Relaxed point defects in CaHfB2O6 (R-3)

Each is one defect in a periodic cell, named by the atoms that it adds and removes. Nearby atoms may have rearranged, and its site needn't be the most stable one. Unless it was free, the lattice is the bulk crystal's, which may come from another functional.

Mn in place of one Ca atom (B16Ca7Hf8MnO48, charge +1, atomic moments summing to 3.9 μB), loosely relaxed in HSE06:
80
Lattice="-4.9243 -8.5291 0 -9.8485 0 0 -4.9243 -2.843 -10.7033" pbc="T T T"
O -8.855 -10.013 -9.503
O -6.607 -2.702 -9.497
B -17.296 -10.077 -9.358
B -12.198 -9.99 -9.36
O -16.535 -8.937 -9.254
O -11.46 -8.845 -9.309
O -14.236 -6.994 -9.276
O -9.278 -6.978 -9.263
B -14.77 -5.719 -9.28
B -9.819 -5.71 -9.259
O -11.182 -5.553 -9.263
O -6.285 -5.577 -9.256
O -13.959 -4.602 -9.323
O -8.989 -4.61 -9.288
O -11.759 -2.763 -9.293
O -13.568 -9.924 -9.248
Hf -14.775 -8.604 -8.071
Hf -9.849 -8.558 -8.066
Hf -12.311 -4.309 -8.05
Hf -7.352 -4.299 -8.06
O -10.387 -10.138 -6.861
O -8.212 -8.231 -6.85
O -10.946 -7.332 -6.856
B -12.317 -7.157 -6.856
B -7.366 -7.145 -6.867
O -7.885 -5.865 -6.856
B -4.903 -2.865 -6.857
O -15.291 -10.158 -6.827
O -13.144 -8.253 -6.85
O -15.855 -7.334 -6.848
O -12.842 -5.888 -6.819
O -10.651 -3.99 -6.831
O -5.718 -3.971 -6.846
O -13.386 -3.01 -6.838
O -8.455 -3.05 -6.833
B -9.824 -2.892 -6.842
Ca -9.849 -5.684 -5.353
Ca -4.925 -5.684 -5.353
Ca -7.387 -1.422 -5.352
Ca -2.462 -1.421 -5.352
B -14.795 -8.505 -3.851
B -9.873 -8.478 -3.865
O -6.311 -8.36 -3.87
O -11.243 -8.32 -3.876
O -13.98 -7.4 -3.862
O -9.046 -7.38 -3.878
O -11.813 -5.506 -3.853
O -6.856 -5.484 -3.888
B -7.38 -4.215 -3.851
O -8.751 -4.04 -3.851
O -3.842 -4.037 -3.86
O -11.485 -3.14 -3.858
O -6.553 -3.119 -3.858
O -4.407 -1.213 -3.88
B -12.331 -4.226 -3.84
O -9.31 -1.232 -3.846
Hf -7.386 -7.06 -2.658
Hf -12.345 -7.07 -2.648
Hf -9.847 -2.814 -2.644
Hf -4.923 -2.769 -2.638
O -13.412 -5.794 -1.452
O -3.163 -2.433 -1.453
O -6.129 -1.447 -1.46
O -7.938 -8.606 -1.416
O -10.708 -6.761 -1.42
O -5.739 -6.768 -1.385
O -8.515 -5.819 -1.445
B -9.878 -5.661 -1.449
B -4.927 -5.651 -1.428
O -10.419 -4.393 -1.444
O -5.461 -4.377 -1.43
O -8.238 -2.526 -1.399
B -2.402 -1.293 -1.35
B -7.499 -1.381 -1.348
O -13.089 -8.668 -1.211
O -10.843 -1.357 -1.205
Mn -14.772 -8.528 -0.004
Ca -9.848 -8.527 -0.002
Ca -7.387 -4.264 -0.003
Ca -2.462 -4.263 -0.004

Mn in place of one Ca atom (B16Ca7Hf8MnO48, atomic moments summing to 4.8 μB), relaxed in HSE06:
80
Lattice="-4.9243 -8.5291 0 -9.8485 0 0 -4.9243 -2.843 -10.7033" pbc="T T T"
B -17.255 -9.967 -9.278
B -12.287 -9.956 -9.279
O -13.657 -9.81 -9.257
O -8.781 -9.839 -9.326
O -16.445 -8.852 -9.253
O -11.496 -8.835 -9.259
O -9.309 -6.95 -9.265
O -14.22 -6.92 -9.254
B -14.779 -5.66 -9.279
B -9.849 -5.686 -9.252
O -11.213 -5.521 -9.265
O -6.297 -5.536 -9.261
O -9.024 -4.586 -9.265
O -13.98 -4.534 -9.326
O -11.755 -2.684 -9.26
O -6.787 -2.682 -9.325
Hf -9.847 -8.545 -8.055
Hf -12.325 -4.257 -8.055
Hf -7.374 -4.253 -8.057
Hf -14.774 -8.529 -8.047
O -15.311 -10.105 -6.816
O -10.399 -10.113 -6.82
O -13.139 -8.206 -6.816
O -8.211 -8.207 -6.824
O -15.871 -7.273 -6.815
O -10.946 -7.276 -6.826
B -12.311 -7.108 -6.834
B -7.386 -7.105 -6.833
O -12.852 -5.842 -6.826
O -7.924 -5.839 -6.826
O -10.677 -3.94 -6.828
O -5.739 -3.949 -6.821
O -13.408 -2.995 -6.82
O -8.484 -3.005 -6.825
B -9.85 -2.842 -6.834
B -4.924 -2.843 -6.83
Ca -7.386 -9.95 -5.354
Ca -12.311 -9.949 -5.356
Ca -14.772 -5.685 -5.354
Ca -9.85 -5.685 -5.355
B -14.773 -8.528 -3.878
B -9.847 -8.528 -3.874
O -11.213 -8.365 -3.883
O -6.289 -8.375 -3.888
O -13.958 -7.422 -3.887
O -9.02 -7.43 -3.88
O -11.773 -5.531 -3.882
O -6.846 -5.528 -3.883
B -12.311 -4.266 -3.875
B -7.387 -4.262 -3.874
O -8.751 -4.095 -3.882
O -3.826 -4.098 -3.892
O -11.486 -3.164 -3.884
O -6.559 -3.165 -3.891
O -9.298 -1.258 -3.888
O -4.386 -1.265 -3.891
Hf -12.323 -7.116 -2.653
Hf -7.372 -7.113 -2.651
Hf -9.852 -2.826 -2.653
Hf -4.922 -2.843 -2.661
B -9.849 -5.685 -1.455
O -5.478 -4.452 -1.454
O -3.252 -2.518 -1.455
O -6.04 -1.56 -1.451
O -12.911 -8.688 -1.383
O -7.942 -8.687 -1.447
O -10.673 -6.785 -1.443
O -5.717 -6.838 -1.382
O -13.4 -5.835 -1.447
O -8.484 -5.849 -1.443
B -4.918 -5.712 -1.429
O -10.388 -4.421 -1.443
O -8.201 -2.535 -1.449
O -10.915 -1.531 -1.381
B -7.411 -1.414 -1.429
B -2.441 -1.403 -1.429
Ca -9.848 -8.528 -0.001
Ca -7.386 -4.265 -0.002
Ca -2.462 -4.264 -0.003
Mn 0 0.001 0.001

Mn in place of one Ca atom (B16Ca7Hf8MnO48, charge -1), loosely relaxed in HSE06:
80
Lattice="-4.9243 -8.5291 0 -9.8485 0 0 -4.9243 -2.843 -10.7033" pbc="T T T"
Ca -12.31 -7.107 -10.689
Ca -7.386 -7.107 -10.691
Ca -9.847 -2.843 -10.689
Mn -4.923 -2.843 -10.695
B -17.246 -9.961 -9.262
B -12.295 -9.954 -9.262
O -13.669 -9.798 -9.254
O -8.758 -9.818 -9.28
O -16.424 -8.849 -9.251
O -9.31 -6.951 -9.251
O -14.225 -6.94 -9.253
B -14.777 -5.671 -9.262
O -11.211 -5.519 -9.253
O -13.973 -4.563 -9.28
O -9.021 -4.588 -9.251
O -6.814 -2.675 -9.279
O -11.516 -8.822 -9.233
B -9.847 -5.686 -9.237
O -6.298 -5.562 -9.235
O -11.731 -2.673 -9.234
Hf -9.842 -8.567 -8.064
Hf -12.347 -4.252 -8.064
Hf -7.356 -4.238 -8.066
Hf -14.771 -8.529 -8.034
O -15.307 -10.108 -6.797
O -10.402 -10.115 -6.8
O -13.135 -8.203 -6.798
O -8.212 -8.204 -6.811
O -15.873 -7.275 -6.796
O -10.939 -7.276 -6.811
B -12.3 -7.107 -6.819
B -7.391 -7.099 -6.818
O -12.847 -5.843 -6.812
O -7.924 -5.834 -6.81
O -5.734 -3.952 -6.8
O -10.678 -3.946 -6.812
O -13.407 -2.99 -6.799
O -8.484 -3.01 -6.81
B -9.851 -2.851 -6.819
B -4.924 -2.843 -6.817
Ca -9.85 -5.686 -5.341
Ca -4.921 -5.685 -5.344
Ca -7.386 -1.42 -5.345
Ca -2.462 -1.422 -5.344
B -14.773 -8.529 -3.866
B -9.844 -8.52 -3.866
O -11.212 -8.363 -3.873
O -6.289 -8.38 -3.883
O -13.962 -7.42 -3.882
O -9.017 -7.426 -3.872
O -11.772 -5.536 -3.873
O -6.847 -5.528 -3.872
B -12.305 -4.271 -3.866
B -7.394 -4.265 -3.866
O -8.756 -4.095 -3.874
O -3.824 -4.097 -3.887
O -11.485 -3.166 -3.872
O -6.561 -3.167 -3.886
O -9.295 -1.257 -3.883
O -4.387 -1.262 -3.886
Hf -4.923 -2.843 -2.652
Hf -12.339 -7.13 -2.62
Hf -7.351 -7.12 -2.618
Hf -9.855 -2.807 -2.618
O -12.879 -8.698 -1.404
O -7.967 -8.698 -1.447
O -10.673 -6.785 -1.432
O -5.723 -6.806 -1.403
O -8.484 -5.852 -1.431
O -13.396 -5.808 -1.447
B -9.848 -5.686 -1.445
B -4.917 -5.7 -1.419
O -10.387 -4.422 -1.432
O -5.471 -4.432 -1.43
O -8.178 -2.552 -1.45
O -3.273 -2.522 -1.43
O -10.94 -1.554 -1.401
O -6.026 -1.574 -1.429
B -7.4 -1.42 -1.42
B -2.452 -1.409 -1.419

Mn in place of one Ca atom (B16Ca7Hf8MnO48, charge -2, atomic moments summing to 4.7 μB), loosely relaxed in HSE06:
80
Lattice="-4.9243 -8.5291 0 -9.8485 0 0 -4.9243 -2.843 -10.7033" pbc="T T T"
Ca -7.469 -7.187 -10.663
Ca -12.31 -7.145 -10.681
Ca -9.833 -2.871 -10.7
O -8.58 -9.548 -9.593
Mn -4.901 -2.698 -9.644
B -17.128 -9.89 -9.367
O -6.996 -2.758 -9.385
B -12.357 -9.988 -9.289
O -13.704 -9.77 -9.259
O -16.248 -8.844 -9.296
O -11.777 -2.664 -9.258
O -11.485 -8.934 -9.248
O -9.338 -6.985 -9.21
O -14.2 -6.942 -9.223
B -14.785 -5.701 -9.242
B -9.892 -5.744 -9.209
O -11.26 -5.57 -9.238
O -6.301 -5.566 -9.236
O -13.962 -4.596 -9.246
O -9.097 -4.612 -9.224
Hf -9.813 -8.738 -7.987
Hf -14.735 -8.517 -7.972
Hf -12.298 -4.252 -7.986
Hf -7.425 -4.293 -8.015
B -4.916 -2.572 -7.176
O -5.828 -3.739 -6.961
O -8.091 -8.241 -6.893
O -15.348 -10.097 -6.777
O -13.066 -8.249 -6.807
O -10.9 -7.274 -6.828
O -15.806 -7.196 -6.795
B -12.251 -7.132 -6.814
B -7.333 -7.11 -6.825
O -12.833 -5.876 -6.793
O -7.914 -5.86 -6.766
O -10.658 -3.945 -6.778
O -13.383 -3.043 -6.822
O -8.503 -2.97 -6.81
B -9.865 -2.822 -6.79
O -10.217 -9.941 -6.379
Ca -4.93 -5.48 -5.419
Ca -2.628 -1.472 -5.355
Ca -9.863 -5.719 -5.342
Ca -7.322 -1.474 -5.323
O -13.991 -7.414 -3.963
B -14.787 -8.536 -3.93
B -9.852 -8.521 -3.852
O -11.214 -8.365 -3.897
O -6.31 -8.414 -3.936
O -9.023 -7.43 -3.926
O -11.777 -5.533 -3.914
O -6.845 -5.546 -3.909
B -12.3 -4.266 -3.882
B -7.399 -4.289 -3.869
O -8.756 -4.115 -3.897
O -3.818 -4.073 -3.872
O -11.48 -3.167 -3.905
O -6.559 -3.195 -3.851
O -9.287 -1.258 -3.905
O -4.374 -1.243 -3.738
Hf -7.352 -7.154 -2.664
Hf -12.374 -7.142 -2.679
Hf -4.927 -2.852 -2.603
Hf -9.861 -2.81 -2.639
O -13.426 -5.798 -1.554
O -12.833 -8.708 -1.502
O -7.96 -8.712 -1.464
O -10.698 -6.802 -1.469
O -5.765 -6.769 -1.493
O -8.503 -5.88 -1.463
B -9.869 -5.705 -1.474
B -4.942 -5.691 -1.474
O -10.4 -4.438 -1.451
O -10.985 -1.627 -1.49
O -5.488 -4.424 -1.39
O -8.2 -2.556 -1.44
O -3.315 -2.539 -1.359
O -6.031 -1.613 -1.38
B -7.401 -1.435 -1.434
B -2.476 -1.441 -1.432

Mn in place of one Ca atom (B16Ca7Hf8MnO48, charge -3), loosely relaxed in HSE06:
80
Lattice="-4.9243 -8.5291 0 -9.8485 0 0 -4.9243 -2.843 -10.7033" pbc="T T T"
Ca -7.366 -7.04 -10.678
Ca -12.252 -6.901 -10.649
Ca -9.824 -2.919 -10.628
O -13.636 -4.895 -9.629
O -14.362 -7.098 -9.384
B -14.664 -5.782 -9.434
O -6.102 -5.308 -9.375
B -17.306 -9.996 -9.255
B -12.355 -9.815 -9.289
O -13.733 -9.738 -9.314
O -16.541 -8.843 -9.256
O -11.566 -8.691 -9.264
O -6.876 -2.52 -9.257
O -8.825 -9.931 -9.204
O -9.227 -6.935 -9.211
B -9.743 -5.641 -9.154
O -8.882 -4.572 -9.207
Mn -5.053 -3.382 -9.194
O -11.74 -2.676 -9.243
O -11.099 -5.466 -9.149
Hf -14.849 -8.583 -8.034
Hf -9.87 -8.57 -8.037
Hf -12.509 -4.192 -8.022
Hf -7.168 -4.116 -7.938
B -4.935 -3.041 -7.076
O -10.294 -10.111 -6.865
O -15.871 -7.219 -6.87
B -12.365 -7.168 -6.863
O -12.942 -5.925 -6.911
O -15.429 -10.124 -6.829
O -13.171 -8.287 -6.849
O -8.214 -8.171 -6.803
O -11.001 -7.313 -6.79
B -7.396 -7.061 -6.845
O -7.921 -5.809 -6.838
O -10.708 -3.953 -6.804
B -9.907 -2.855 -6.835
O -8.534 -2.926 -6.839
O -13.421 -3.184 -6.5
O -5.955 -3.844 -6.318
Ca -9.85 -5.679 -5.436
Ca -7.22 -1.554 -5.417
Ca -2.582 -1.451 -5.372
Ca -4.897 -5.6 -5.341
O -6.28 -8.354 -3.951
O -11.769 -5.528 -3.957
O -8.761 -4.098 -3.975
O -9.289 -1.245 -3.991
B -14.76 -8.513 -3.944
B -9.843 -8.504 -3.87
O -11.204 -8.354 -3.914
O -13.945 -7.404 -3.93
O -9.013 -7.417 -3.917
O -6.843 -5.507 -3.904
B -12.313 -4.271 -3.883
B -7.401 -4.255 -3.871
O -11.516 -3.159 -3.933
O -3.829 -4.136 -3.764
O -4.396 -1.254 -3.828
O -6.599 -3.145 -3.73
Hf -12.329 -7.11 -2.658
Hf -7.333 -7.099 -2.654
Hf -9.852 -2.786 -2.727
Hf -4.923 -2.842 -2.597
O -12.78 -8.691 -1.56
O -5.723 -6.71 -1.558
O -8.196 -2.528 -1.562
O -10.982 -1.603 -1.585
O -7.946 -8.666 -1.456
O -10.632 -6.778 -1.478
O -8.458 -5.79 -1.487
B -9.825 -5.663 -1.498
O -10.4 -4.408 -1.516
B -7.386 -1.424 -1.485
B -2.463 -1.392 -1.465
O -13.359 -5.81 -1.418
B -4.882 -5.664 -1.424
O -3.307 -2.483 -1.366
O -5.405 -4.386 -1.328
O -6.025 -1.629 -1.337
